Relaxed surfaces of C4Si4N5Al5 (P3m1)

Miller indices refer to the conventional cell with roughly a = 3.1 Å, c = 22.6 Å. A slab's termination, or an adsorbate's site, needn't be the most stable one. Unless it was free, the lattice is the bulk crystal's, which may come from another functional.

A (11-20) slab (35 Al, 28 C, 35 N and 28 Si atoms), relaxed in r2SCAN+rVV10:
126
Lattice="5.3436 0 0 0 22.635 0 0 0 23.1754" pbc="T T F"
C 1.789 2.503 6.982
C 3.563 5.002 6.967
C 0.018 7.512 6.952
N 1.793 9.83 6.998
N 0.018 12.322 6.966
N 1.783 14.872 6.969
N 0.011 17.404 6.965
N 1.784 19.934 6.975
C 0.018 22.619 6.992
Al 0.134 10.561 7.053
Al 1.621 13.126 7.124
Al 0.174 15.661 7.129
Al 1.621 18.19 7.135
Si 1.595 0.724 7.235
Si 3.376 3.223 7.227
Si 5.153 5.723 7.194
Si 1.633 8.169 7.202
Al 0.189 20.744 7.156
Al 2.703 10.54 8.449
Al 4.453 13.038 8.428
Al 2.699 15.563 8.434
Al 4.444 18.089 8.436
Al 2.7 20.607 8.447
Si 4.45 0.573 8.472
C 4.469 2.494 8.501
Si 0.886 3.11 8.466
C 0.906 5.023 8.498
Si 2.683 5.604 8.461
C 2.716 7.518 8.52
Si 4.487 8.106 8.458
N 4.472 9.898 8.493
N 2.68 12.395 8.482
N 4.468 14.905 8.476
N 2.677 17.431 8.478
N 4.471 19.958 8.48
C 2.687 22.612 8.493
C 1.765 2.513 10.043
C 3.553 5.027 10.046
C 0.012 7.548 10.048
N 1.81 9.917 10.042
Al 0.023 10.563 10.042
N 0.003 12.422 10.036
Al 1.79 13.073 10.047
N 1.806 14.936 10.035
Al 0.015 15.58 10.046
N 5.338 17.447 10.033
Al 1.784 18.092 10.05
N 1.804 19.959 10.038
C 5.333 22.625 10.046
Si 1.765 0.569 10.064
Si 3.546 3.095 10.065
Si 5.335 5.611 10.059
Si 1.794 8.117 10.06
Al 0.017 20.613 10.056
Si 4.449 0.559 11.588
C 4.452 2.5 11.588
Si 0.888 3.086 11.588
C 0.894 5.022 11.588
Si 2.677 5.601 11.588
C 2.693 7.54 11.588
Si 4.474 8.116 11.588
N 4.475 9.92 11.588
Al 2.693 10.56 11.588
N 2.682 12.418 11.588
Al 4.467 13.071 11.588
N 4.469 14.932 11.588
Al 2.684 15.58 11.588
N 2.676 17.442 11.588
Al 4.46 18.089 11.588
N 4.465 19.953 11.588
Al 2.683 20.612 11.588
C 2.673 22.623 11.588
Si 1.765 0.569 13.111
C 1.765 2.513 13.132
Si 3.546 3.095 13.111
C 3.553 5.027 13.129
Si 5.335 5.611 13.117
C 0.012 7.548 13.127
Si 1.794 8.117 13.116
N 1.81 9.917 13.133
Al 0.023 10.563 13.133
N 0.003 12.422 13.139
Al 1.79 13.073 13.128
N 1.806 14.936 13.141
Al 0.015 15.58 13.13
N 5.338 17.447 13.143
Al 1.784 18.092 13.126
N 1.804 19.959 13.137
Al 0.017 20.613 13.119
C 5.333 22.625 13.13
Si 4.45 0.573 14.703
C 4.469 2.494 14.674
Si 0.886 3.11 14.71
C 0.906 5.023 14.677
Si 2.683 5.604 14.714
C 2.716 7.518 14.655
Si 4.487 8.106 14.717
N 4.472 9.898 14.682
Al 2.703 10.54 14.726
N 2.68 12.395 14.693
Al 4.453 13.038 14.747
N 4.468 14.905 14.699
Al 2.699 15.563 14.741
N 2.677 17.431 14.697
Al 4.444 18.089 14.74
N 4.471 19.958 14.696
Al 2.7 20.607 14.729
C 2.687 22.612 14.682
Si 1.595 0.724 15.94
Si 3.376 3.223 15.948
Si 5.153 5.723 15.981
Si 1.633 8.169 15.973
Al 0.174 15.661 16.046
Al 1.621 18.19 16.04
Al 0.189 20.744 16.019
Al 0.134 10.561 16.122
Al 1.621 13.126 16.051
C 1.789 2.503 16.193
C 3.563 5.002 16.208
C 0.018 7.512 16.224
N 1.793 9.83 16.177
N 0.018 12.322 16.21
N 1.783 14.872 16.206
N 0.011 17.404 16.21
N 1.784 19.934 16.201
C 0.018 22.619 16.184

A (10-12) slab (20 Al, 16 C, 20 N and 16 Si atoms), relaxed in r2SCAN+rVV10 with the first 28 atoms held:
72
Lattice="3.0851 0 0 0 23.2572 0 0 0 26.184" pbc="T T F"
N 0 8.835 10.972
Al 1.543 14.564 11.41
Si 1.543 22.373 11.423
Si 0 4.218 11.712
Al 0 11.911 11.698
N 1.543 16.371 11.836
C 1.543 1.011 11.871
N 0 13.717 12.125
C 0 6.116 12.161
Al 1.543 19.468 12.567
Si 0 1.36 12.868
Al 0 9.051 12.853
Al 0 16.808 12.855
C 1.543 21.416 13.027
Si 1.543 6.463 13.157
C 0 3.256 13.316
N 0 10.858 13.28
N 0 18.615 13.281
N 1.543 8.221 13.573
Al 0 13.95 14.01
Si 0 21.759 14.023
Si 1.543 3.604 14.313
Al 1.543 11.297 14.299
N 0 15.757 14.437
C 0 0.397 14.471
N 1.543 13.103 14.725
C 1.543 5.503 14.761
Al 0 18.854 15.168
C 0 6.528 7.497
Al 0 10.182 7.657
Si 1.543 7.404 7.995
C 0 5.252 8.068
N 1.543 9.207 8.202
N 0 11.871 8.175
Al 1.543 12.416 8.993
Si 1.543 4.908 9.079
Al 0 15.258 9.071
N 0 17.005 9.306
N 1.543 14.305 9.446
C 0 0.632 9.685
C 1.543 6.728 9.731
Al 0 20.389 10.056
Si 1.543 1.622 10.162
Al 1.543 9.652 10.218
Al 1.543 17.488 10.155
C 0 22.415 10.276
C 1.543 3.709 10.554
Si 0 7.097 10.62
N 1.543 19.435 10.585
N 1.543 11.467 10.697
Si 1.543 0.827 15.429
Al 1.543 16.225 15.432
Al 1.543 8.275 15.58
C 0 20.809 15.618
Si 0 5.809 15.785
C 1.543 2.646 15.893
N 1.543 10.163 15.916
N 1.543 18.053 15.881
N 0 7.485 16.167
Si 1.543 21.264 16.552
Al 0 10.811 16.706
Al 1.543 13.284 16.699
Si 0 3.195 16.85
C 1.543 23.114 16.994
N 1.543 15.161 17.075
N 0 12.475 17.256
Al 0 15.843 17.842
Al 1.543 18.323 17.9
Si 0 0.336 17.983
C 1.543 20.381 18.291
N 0 17.498 18.421
Si 0 21.241 18.819

A (11-20) slab (55 Al, 44 C, 55 N and 44 Si atoms), relaxed in r2SCAN+rVV10 with the first 90 atoms held:
198
Lattice="5.3436 0 0 0 22.635 0 0 0 29.3457" pbc="T T F"
C 2.672 0 11.588
Si 4.453 0.563 11.588
C 4.453 2.511 11.588
Si 0.891 3.08 11.588
C 0.891 5.028 11.588
Si 2.672 5.595 11.588
C 2.672 7.546 11.588
Si 4.453 8.112 11.588
N 4.453 9.919 11.588
Al 2.672 10.561 11.588
N 2.672 12.418 11.588
Al 4.453 13.079 11.588
N 4.453 14.935 11.588
Al 2.672 15.595 11.588
N 2.672 17.451 11.588
Al 4.453 18.111 11.588
N 4.453 19.968 11.588
Al 2.672 20.634 11.588
C 0 0 13.13
Si 1.781 0.563 13.13
C 1.781 2.511 13.13
Si 3.562 3.08 13.13
C 3.562 5.028 13.13
Si 0 5.595 13.13
C 0 7.546 13.13
Si 1.781 8.112 13.13
N 1.781 9.919 13.13
Al 0 10.561 13.13
N 0 12.418 13.13
Al 1.781 13.079 13.13
N 1.781 14.935 13.13
Al 0 15.595 13.13
N 0 17.451 13.13
Al 1.781 18.111 13.13
N 1.781 19.968 13.13
Al 0 20.634 13.13
C 2.672 0 14.673
Si 4.453 0.563 14.673
C 4.453 2.511 14.673
Si 0.891 3.08 14.673
C 0.891 5.028 14.673
Si 2.672 5.595 14.673
C 2.672 7.546 14.673
Si 4.453 8.112 14.673
N 4.453 9.919 14.673
Al 2.672 10.561 14.673
N 2.672 12.418 14.673
Al 4.453 13.079 14.673
N 4.453 14.935 14.673
Al 2.672 15.595 14.673
N 2.672 17.451 14.673
Al 4.453 18.111 14.673
N 4.453 19.968 14.673
Al 2.672 20.634 14.673
C 0 0 16.215
Si 1.781 0.563 16.215
C 1.781 2.511 16.215
Si 3.562 3.08 16.215
C 3.562 5.028 16.215
Si 0 5.595 16.215
C 0 7.546 16.215
Si 1.781 8.112 16.215
N 1.781 9.919 16.215
Al 0 10.561 16.215
N 0 12.418 16.215
Al 1.781 13.079 16.215
N 1.781 14.935 16.215
Al 0 15.595 16.215
N 0 17.451 16.215
Al 1.781 18.111 16.215
N 1.781 19.968 16.215
Al 0 20.634 16.215
C 2.672 0 17.758
Si 4.453 0.563 17.758
C 4.453 2.511 17.758
Si 0.891 3.08 17.758
C 0.891 5.028 17.758
Si 2.672 5.595 17.758
C 2.672 7.546 17.758
Si 4.453 8.112 17.758
N 4.453 9.919 17.758
Al 2.672 10.561 17.758
N 2.672 12.418 17.758
Al 4.453 13.079 17.758
N 4.453 14.935 17.758
Al 2.672 15.595 17.758
N 2.672 17.451 17.758
Al 4.453 18.111 17.758
N 4.453 19.968 17.758
Al 2.672 20.634 17.758
C 1.789 2.51 6.984
C 3.559 5.008 6.97
C 0.006 7.518 6.956
N 1.78 9.834 6.999
N 0.006 12.324 6.968
N 1.771 14.876 6.972
N 0.003 17.41 6.968
N 1.778 19.94 6.975
C 0.016 22.627 6.984
Al 0.12 10.563 7.053
Al 1.608 13.131 7.126
Al 0.163 15.668 7.131
Al 1.612 18.197 7.137
Si 1.594 0.727 7.231
Si 3.376 3.226 7.227
Si 5.149 5.726 7.193
Si 1.621 8.173 7.202
Al 0.185 20.754 7.156
Al 4.44 13.043 8.429
Al 2.688 15.569 8.436
Al 4.436 18.098 8.437
Al 2.693 20.616 8.446
Si 4.451 0.577 8.468
C 4.47 2.5 8.5
Si 0.885 3.114 8.468
C 0.901 5.028 8.497
Si 2.677 5.607 8.463
C 2.703 7.523 8.521
Si 4.472 8.11 8.46
N 4.457 9.902 8.494
Al 2.688 10.544 8.45
N 2.668 12.398 8.483
N 4.457 14.91 8.478
N 2.669 17.437 8.479
N 4.464 19.966 8.479
C 2.687 22.62 8.489
C 5.332 -0.001 10.043
C 1.767 2.516 10.044
C 3.55 5.03 10.048
N 1.792 9.92 10.043
Al 0.005 10.566 10.043
N 5.334 12.425 10.039
Al 1.778 13.078 10.049
N 1.793 14.941 10.038
Al 0.003 15.589 10.047
N 5.33 17.456 10.035
N 1.796 19.969 10.039
Si 1.767 0.572 10.064
Si 3.548 3.095 10.066
Si 5.332 5.611 10.061
C 5.341 7.55 10.051
Si 1.779 8.119 10.061
Al 1.777 18.103 10.051
Al 0.009 20.624 10.056
C 5.332 -0.001 19.302
Si 1.767 0.572 19.282
C 1.767 2.516 19.302
Si 3.548 3.095 19.28
C 3.55 5.03 19.298
Si 5.332 5.611 19.285
C 5.341 7.55 19.295
Si 1.779 8.119 19.285
N 1.792 9.92 19.303
Al 0.005 10.566 19.303
N 5.334 12.425 19.307
Al 1.778 13.078 19.297
N 1.793 14.941 19.308
Al 0.003 15.589 19.298
N 5.33 17.456 19.31
Al 1.777 18.103 19.295
N 1.796 19.969 19.307
Al 0.009 20.624 19.289
C 4.47 2.5 20.845
C 0.901 5.028 20.848
C 2.703 7.523 20.825
Si 4.451 0.577 20.877
Si 0.885 3.114 20.878
Si 2.677 5.607 20.883
Si 4.472 8.11 20.886
N 4.457 9.902 20.852
Al 2.688 10.544 20.896
N 2.668 12.398 20.862
Al 4.44 13.043 20.916
N 4.457 14.91 20.868
Al 2.688 15.569 20.909
N 2.669 17.437 20.866
Al 4.436 18.098 20.909
N 4.464 19.966 20.867
Al 2.693 20.616 20.9
C 2.687 22.62 20.856
Si 1.594 0.727 22.115
Si 3.376 3.226 22.119
Si 1.621 8.173 22.144
Si 5.149 5.726 22.153
Al 1.608 13.131 22.22
Al 0.163 15.668 22.214
Al 1.612 18.197 22.209
Al 0.185 20.754 22.19
N 1.78 9.834 22.347
Al 0.12 10.563 22.293
C 1.789 2.51 22.362
C 3.559 5.008 22.376
C 0.006 7.518 22.39
N 0.006 12.324 22.378
N 1.771 14.876 22.374
N 0.003 17.41 22.378
N 1.778 19.94 22.371
C 0.016 22.627 22.362
